Relaxed structures from a DFT study of a vacancy of P beside a vacancy of P in the same plane in free-standing monolayer phosphorene

They can include metastable forms and reference structures, such as a clean host or a free molecule. Learned potentials proposed many of the starting structures, and made any amorphous part.

A slab (P142, charge -1, net moment 1 μB), relaxed in rev-vdW-DF2:
142
Lattice="19.8523 0 0 0 27.2467 0 0 0 18" pbc="T T F"
P 18.317 2.651 7.728
P 16.447 26.679 7.714
P 18.17 25.279 7.798
P 5.029 2.714 7.948
P 11.639 2.659 7.944
P 14.971 2.656 7.875
P 0.128 4.123 7.925
P 3.336 4.149 7.925
P 14.779 25.22 7.879
P 13.199 26.793 7.887
P 19.587 26.986 7.887
P 1.759 2.631 7.992
P 8.309 2.687 7.971
P 13.304 4.148 7.963
P 16.657 4.114 7.974
P 6.679 4.21 7.985
P 9.983 4.156 7.993
P 13.178 22.281 8.042
P 16.506 22.296 8.041
P 11.511 25.34 7.976
P 8.192 25.383 8.019
P 6.551 26.902 7.999
P 9.876 26.853 7.963
P 1.683 7.178 8.057
P 4.995 7.186 8.076
P 8.316 7.205 8.07
P 11.628 7.198 8.067
P 14.947 7.182 8.069
P 18.245 7.176 8.066
P 0.037 8.674 8.099
P 3.332 8.669 8.106
P 6.646 8.685 8.105
P 9.973 8.695 8.103
P 13.292 8.676 8.107
P 16.596 8.675 8.102
P 1.668 11.732 8.133
P 4.972 11.727 8.14
P 8.284 11.732 8.143
P 11.598 11.739 8.143
P 14.906 11.741 8.139
P 18.215 11.735 8.136
P 14.877 16.287 8.143
P 18.193 16.285 8.142
P 9.899 17.779 8.148
P 13.215 17.777 8.137
P 16.535 17.776 8.133
P 19.846 17.779 8.141
P 11.513 20.803 8.099
P 14.85 20.8 8.074
P 18.191 20.836 8.08
P 1.642 20.852 8.113
P 4.9 20.893 8.138
P 8.196 20.856 8.123
P 9.872 22.318 8.074
P 19.843 22.338 8.073
P 3.25 22.39 8.105
P 6.557 22.373 8.113
P 4.832 25.461 8.066
P 1.5 25.633 8.146
P 3.222 27.046 8.078
P 0.015 13.226 8.152
P 3.32 13.222 8.155
P 6.624 13.221 8.158
P 9.936 13.227 8.155
P 13.249 13.234 8.152
P 16.561 13.23 8.152
P 1.648 16.286 8.15
P 4.947 16.286 8.158
P 8.245 16.289 8.159
P 11.558 16.288 8.152
P 3.297 17.782 8.153
P 6.592 17.785 8.152
P 18.681 1.261 9.504
P 16.673 0.239 9.794
P 15.049 1.801 9.949
P 13.326 0.347 9.999
P 3.036 0.851 10.021
P 18.138 24.664 9.989
P 9.949 0.401 10.074
P 6.579 0.451 10.103
P 8.288 1.9 10.09
P 11.664 1.853 10.051
P 4.921 1.976 10.087
P 0.042 4.802 10.091
P 3.353 4.839 10.098
P 16.628 4.819 10.123
P 6.669 4.897 10.139
P 9.981 4.883 10.135
P 13.3 4.851 10.112
P 13.186 23.115 10.143
P 16.51 23.148 10.131
P 11.543 24.623 10.123
P 14.835 24.61 10.054
P 1.685 6.306 10.161
P 14.97 6.319 10.165
P 18.264 6.329 10.168
P 4.988 6.365 10.186
P 8.329 6.385 10.175
P 11.652 6.357 10.166
P 0.027 9.426 10.243
P 6.641 9.428 10.244
P 9.959 9.437 10.239
P 13.271 9.435 10.24
P 16.576 9.432 10.238
P 16.526 18.59 10.245
P 1.63 20.087 10.245
P 11.545 20.073 10.238
P 14.864 20.077 10.217
P 18.177 20.087 10.217
P 6.539 23.205 10.217
P 9.87 23.152 10.177
P 19.797 23.197 10.165
P 3.215 23.252 10.21
P 1.551 24.749 10.225
P 4.888 24.728 10.194
P 8.225 24.665 10.163
P 3.328 9.424 10.251
P 1.677 10.921 10.254
P 4.98 10.92 10.259
P 8.294 10.924 10.259
P 11.614 10.931 10.257
P 14.923 10.93 10.253
P 18.229 10.925 10.253
P 0.001 14.008 10.281
P 3.306 14.003 10.286
P 6.613 14.001 10.285
P 9.924 14.01 10.279
P 13.237 14.017 10.276
P 16.547 14.015 10.277
P 1.654 15.501 10.277
P 4.959 15.497 10.284
P 8.263 15.5 10.282
P 11.576 15.507 10.276
P 14.891 15.51 10.27
P 18.201 15.506 10.269
P 3.282 18.591 10.271
P 6.576 18.6 10.268
P 9.885 18.584 10.264
P 13.208 18.583 10.251
P 19.83 18.593 10.255
P 4.922 20.098 10.263
P 8.233 20.087 10.254

A slab (P142, charge -2), relaxed in r2SCAN+rVV10:
142
Lattice="19.7268 0 0 0 27.5215 0 0 0 18" pbc="T T F"
P 18.205 2.738 7.656
P 16.376 26.938 7.723
P 1.659 2.746 7.82
P 14.865 2.711 7.842
P 0.096 4.238 7.79
P 18.103 25.584 7.849
P 11.554 2.706 7.936
P 16.535 4.147 7.914
P 13.204 4.174 7.931
P 14.719 25.502 7.895
P 13.134 27.036 7.891
P 8.244 2.71 8.007
P 3.296 4.149 7.976
P 6.584 4.165 8.038
P 9.897 4.171 7.991
P 1.677 7.268 8.028
P 14.843 7.296 8.042
P 18.121 7.288 8.032
P 11.456 25.605 7.996
P 9.828 27.089 7.995
P 19.506 27.279 7.955
P 4.943 2.692 8.068
P 4.942 7.255 8.081
P 8.24 7.284 8.081
P 11.539 7.297 8.055
P 0.045 8.742 8.087
P 3.31 8.731 8.111
P 6.578 8.733 8.121
P 9.884 8.757 8.101
P 13.191 8.757 8.093
P 16.485 8.765 8.084
P 1.658 11.863 8.134
P 14.809 11.878 8.144
P 18.104 11.868 8.138
P 11.458 21.027 8.123
P 14.774 21.024 8.099
P 8.159 21.073 8.149
P 18.094 21.068 8.111
P 9.823 22.512 8.102
P 13.113 22.481 8.067
P 16.417 22.498 8.064
P 0 22.556 8.122
P 4.81 25.737 8.137
P 8.147 25.654 8.071
P 6.525 27.15 8.086
P 4.935 11.858 8.151
P 8.222 11.867 8.156
P 11.518 11.876 8.15
P 0.019 13.336 8.163
P 3.297 13.332 8.171
P 6.573 13.331 8.175
P 9.865 13.337 8.168
P 13.161 13.345 8.162
P 16.46 13.338 8.16
P 1.644 16.468 8.169
P 4.918 16.469 8.178
P 8.196 16.47 8.179
P 11.491 16.462 8.171
P 14.791 16.461 8.162
P 18.087 16.463 8.161
P 0.001 17.936 8.165
P 3.281 17.943 8.18
P 6.554 17.944 8.177
P 9.844 17.932 8.17
P 13.14 17.926 8.156
P 16.438 17.927 8.153
P 1.645 21.098 8.154
P 4.875 21.132 8.177
P 3.242 22.615 8.165
P 6.534 22.575 8.153
P 1.53 25.96 8.269
P 3.232 27.346 8.35
P 18.584 1.355 9.429
P 16.605 0.328 9.739
P 14.967 1.827 9.884
P 13.272 0.386 9.956
P 11.618 1.857 10.01
P 0.018 4.87 9.979
P 13.209 4.931 10.043
P 16.512 4.897 10.032
P 14.76 24.842 10.038
P 18.034 24.899 10.004
P 9.928 0.427 10.061
P 8.279 1.894 10.089
P 3.294 4.891 10.123
P 6.606 4.952 10.138
P 9.91 4.952 10.094
P 1.647 6.345 10.112
P 8.258 6.418 10.148
P 11.567 6.405 10.112
P 14.868 6.372 10.092
P 18.137 6.381 10.093
P 13.126 23.367 10.128
P 16.42 23.402 10.115
P 11.489 24.841 10.109
P 6.588 0.483 10.153
P 4.906 1.93 10.204
P 4.928 6.39 10.168
P 0.025 9.527 10.214
P 3.298 9.527 10.237
P 6.586 9.533 10.225
P 9.885 9.544 10.203
P 13.18 9.546 10.196
P 16.467 9.541 10.193
P 1.66 11 10.228
P 4.938 11.001 10.239
P 8.23 11.005 10.233
P 11.53 11.013 10.223
P 14.824 11.015 10.219
P 18.115 11.005 10.22
P 13.137 18.777 10.235
P 16.433 18.785 10.23
P 19.715 18.793 10.246
P 11.486 20.243 10.226
P 14.782 20.249 10.205
P 1.627 20.268 10.245
P 8.195 20.258 10.243
P 18.07 20.262 10.211
P 6.522 23.432 10.224
P 9.833 23.389 10.17
P 19.673 23.445 10.185
P 3.21 23.507 10.239
P 4.891 24.941 10.217
P 8.196 24.872 10.174
P 3.167 0.683 10.344
P 0.006 14.157 10.264
P 3.286 14.156 10.273
P 6.57 14.156 10.269
P 9.86 14.163 10.258
P 13.155 14.166 10.252
P 16.447 14.163 10.253
P 1.645 15.629 10.262
P 4.926 15.628 10.269
P 8.211 15.63 10.266
P 11.505 15.633 10.258
P 14.801 15.633 10.251
P 18.091 15.631 10.253
P 3.269 18.795 10.266
P 6.543 18.799 10.259
P 9.836 18.778 10.251
P 4.902 20.275 10.261
P 1.542 24.972 10.284

A slab (P142, charge -2), relaxed in rev-vdW-DF2:
142
Lattice="19.8523 0 0 0 27.2467 0 0 0 18" pbc="T T F"
P 5.107 2.874 7.705
P 16.405 26.656 7.702
P 18.359 2.543 7.824
P 8.343 2.743 7.839
P 3.394 4.284 7.755
P 6.776 4.329 7.839
P 14.735 25.202 7.836
P 18.117 25.245 7.752
P 13.17 26.79 7.837
P 3.155 26.985 7.827
P 1.966 2.593 7.87
P 15.005 2.629 7.859
P 11.668 2.67 7.876
P 13.353 4.14 7.931
P 10.036 4.187 7.912
P 11.478 25.347 7.91
P 8.164 25.392 7.931
P 6.511 26.902 7.859
P 9.847 26.864 7.875
P 19.546 26.934 7.867
P 16.719 4.062 7.991
P 5.033 7.237 8.031
P 8.362 7.246 8.02
P 11.665 7.206 8.04
P 9.851 22.324 8.037
P 13.149 22.283 8.016
P 16.476 22.291 8.025
P 4.797 25.467 7.991
P 0.213 3.966 8.057
P 1.69 7.207 8.059
P 14.98 7.165 8.075
P 18.282 7.165 8.075
P 0.042 8.696 8.096
P 3.349 8.697 8.073
P 6.691 8.727 8.061
P 10.026 8.719 8.077
P 13.335 8.671 8.097
P 16.626 8.653 8.11
P 4.99 11.744 8.138
P 8.308 11.742 8.136
P 11.617 11.745 8.143
P 14.918 11.748 8.148
P 1.676 11.75 8.147
P 14.864 16.296 8.149
P 6.599 17.781 8.148
P 9.897 17.781 8.141
P 13.203 17.783 8.133
P 16.521 17.783 8.135
P 19.838 17.78 8.145
P 1.62 20.835 8.091
P 11.488 20.807 8.073
P 14.818 20.8 8.055
P 18.161 20.832 8.067
P 4.892 20.877 8.107
P 8.183 20.858 8.094
P 19.821 22.321 8.055
P 3.234 22.364 8.072
P 6.539 22.364 8.072
P 1.448 25.562 8.056
P 18.219 11.752 8.155
P 0.02 13.24 8.16
P 3.333 13.235 8.155
P 6.648 13.23 8.152
P 9.958 13.233 8.154
P 13.263 13.239 8.156
P 16.564 13.243 8.16
P 1.644 16.292 8.158
P 4.952 16.287 8.159
P 8.251 16.286 8.155
P 11.554 16.291 8.151
P 18.18 16.295 8.151
P 3.298 17.779 8.154
P 2.874 1.143 9.59
P 18.64 1.138 9.587
P 16.609 0.162 9.823
P 4.906 2.121 9.825
P 6.492 0.516 9.945
P 15.023 1.768 9.945
P 13.276 0.338 9.973
P 9.889 0.426 10
P 8.238 1.948 9.975
P 11.627 1.861 10.001
P 3.405 4.876 9.964
P 6.717 4.918 10.038
P 14.794 24.612 10.035
P 18.104 24.65 9.96
P 13.325 4.827 10.103
P 16.661 4.784 10.139
P 10.008 4.885 10.087
P 5.04 6.382 10.133
P 8.371 6.4 10.136
P 13.14 23.129 10.132
P 16.468 23.145 10.129
P 9.832 23.185 10.149
P 19.773 23.199 10.149
P 11.507 24.647 10.085
P 4.856 24.743 10.137
P 8.193 24.703 10.102
P 0.118 4.784 10.161
P 1.737 6.328 10.153
P 11.686 6.344 10.152
P 15.001 6.292 10.179
P 18.31 6.282 10.176
P 0.041 9.442 10.241
P 3.352 9.435 10.226
P 6.669 9.434 10.226
P 9.989 9.438 10.241
P 13.294 9.428 10.249
P 1.621 20.089 10.237
P 4.92 20.101 10.249
P 8.224 20.102 10.246
P 11.525 20.089 10.237
P 14.84 20.093 10.22
P 18.157 20.094 10.22
P 3.205 23.246 10.173
P 6.519 23.237 10.177
P 1.541 24.741 10.158
P 16.598 9.43 10.253
P 1.698 10.929 10.268
P 5.009 10.924 10.262
P 8.325 10.925 10.266
P 11.642 10.928 10.273
P 14.942 10.923 10.274
P 18.238 10.935 10.278
P 0.002 14.025 10.294
P 3.316 14.014 10.293
P 6.627 14.004 10.296
P 9.934 14.013 10.298
P 13.239 14.025 10.297
P 16.542 14.031 10.296
P 1.661 15.509 10.293
P 4.973 15.501 10.295
P 8.274 15.502 10.297
P 11.579 15.513 10.297
P 14.886 15.524 10.293
P 18.198 15.519 10.291
P 3.278 18.598 10.276
P 6.576 18.607 10.272
P 9.873 18.598 10.271
P 13.187 18.601 10.263
P 16.502 18.605 10.258
P 19.814 18.603 10.264
